Relaxed structures: NbB2 on ZnS(001)

The contact is strained to fit the semiconductor's face, in one or more orientations, and the learned potential PET-MAD chose the terminations. DFT then relaxed each cell, with the semiconductor's middle held.

A periodic cell with two interfaces (B40Nb25S30Zn24), relaxed in r2SCAN:
119
Lattice="3.8099 3.8099 0 -7.6198 3.8099 0 3.1638 0.145 38.9359" pbc="T T T"
S 0 1.905 0.673
S -3.81 5.715 0.673
S 0 5.715 0.673
Zn -1.905 1.905 2.021
Zn 1.905 1.905 2.021
Zn -1.905 5.715 2.021
S -5.715 3.81 3.368
S -1.905 3.81 3.368
S 1.905 3.81 3.368
Zn -3.81 3.81 4.715
Zn 0 3.81 4.715
Zn 3.81 3.81 4.715
S -3.861 5.734 6.05
S 0.017 1.903 6.096
S 0.053 5.695 6.059
Zn -1.907 5.829 7.294
Zn -1.864 1.845 7.453
Zn 1.906 1.868 7.503
S -1.975 3.863 8.606
S -5.822 3.772 8.737
S 1.877 3.801 9.01
Zn -3.89 3.823 9.868
Zn -0.182 4.017 9.977
Zn 2.439 3.618 11.306
S -3.343 5.208 11.732
S -0.207 5.89 11.654
S 1.253 0.628 11.81
S -0.95 2.783 11.803
Nb -2.742 3.391 13.417
Nb -1.984 6.442 13.407
Nb -0.42 1.114 13.529
Nb 2.587 1.824 13.496
Nb 0.289 4.14 13.487
B 1.34 0.577 15.037
B 0.821 2.377 15.044
B -0.971 2.893 15.021
B 3.877 3.131 15.042
B 2.087 3.644 14.982
B -4.507 3.914 15.029
B -1.442 4.661 15.017
B -3.233 5.168 14.994
B 1.584 5.429 15.038
B -0.192 5.932 14.982
Nb -2.735 3.408 16.648
Nb -0.448 1.1 16.664
Nb 2.599 1.871 16.667
Nb 0.323 4.147 16.657
Nb -1.947 6.43 16.653
B 1.329 0.596 18.303
B 0.825 2.377 18.293
B -0.953 2.883 18.299
B 3.876 3.14 18.294
B 2.094 3.64 18.294
B -4.508 3.906 18.288
B -1.452 4.66 18.287
B -3.237 5.169 18.293
B 1.59 5.43 18.296
B -0.189 5.931 18.293
Nb 2.606 1.867 19.934
Nb -2.738 3.395 19.933
Nb 0.312 4.154 19.941
Nb 3.362 4.915 19.937
Nb -1.969 6.437 19.935
B 1.327 0.595 21.577
B 0.823 2.377 21.579
B -0.955 2.878 21.577
B 3.872 3.138 21.576
B 2.09 3.64 21.576
B -4.512 3.904 21.575
B -1.461 4.662 21.576
B -3.246 5.169 21.576
B 1.586 5.422 21.582
B -0.192 5.926 21.572
Nb 2.591 1.874 23.204
Nb -2.733 3.386 23.205
Nb 0.315 4.156 23.21
Nb 3.362 4.92 23.206
Nb -1.971 6.44 23.204
B 1.331 0.592 24.819
B -0.956 2.878 24.827
B 2.089 3.641 24.828
B -4.506 3.902 24.848
B -3.237 5.166 24.813
B -0.193 5.928 24.82
B 0.824 2.381 24.875
B 3.883 3.14 24.856
B -1.459 4.66 24.852
B 1.592 5.418 24.874
Nb 2.63 1.869 26.402
Nb -2.737 3.392 26.403
Nb 0.311 4.181 26.447
Nb 3.384 4.9 26.426
Nb -1.949 6.446 26.425
S 0.86 2.375 28.08
S 3.9 3.131 28.086
S -4.483 3.922 28.073
S -1.476 4.678 28.059
S 1.6 5.468 28.099
Zn 1.202 2.084 30.333
Zn -1.711 5.824 30.319
Zn 0.668 5.905 30.281
S -2.528 3.975 31.524
S 1.303 3.975 31.548
S 5.06 3.967 31.486
Zn -0.647 3.944 32.877
Zn -4.439 3.975 32.856
Zn 3.195 3.953 32.893
S -0.646 2.05 34.221
S 3.164 2.05 34.221
S -0.646 5.86 34.221
Zn 1.259 2.05 35.568
Zn -2.551 5.86 35.568
Zn 1.259 5.86 35.568
S -2.551 3.955 36.915
S 1.259 3.955 36.915
S 5.069 3.955 36.915
Zn -4.456 3.955 38.262
Zn -0.646 3.955 38.262
Zn 3.164 3.955 38.262
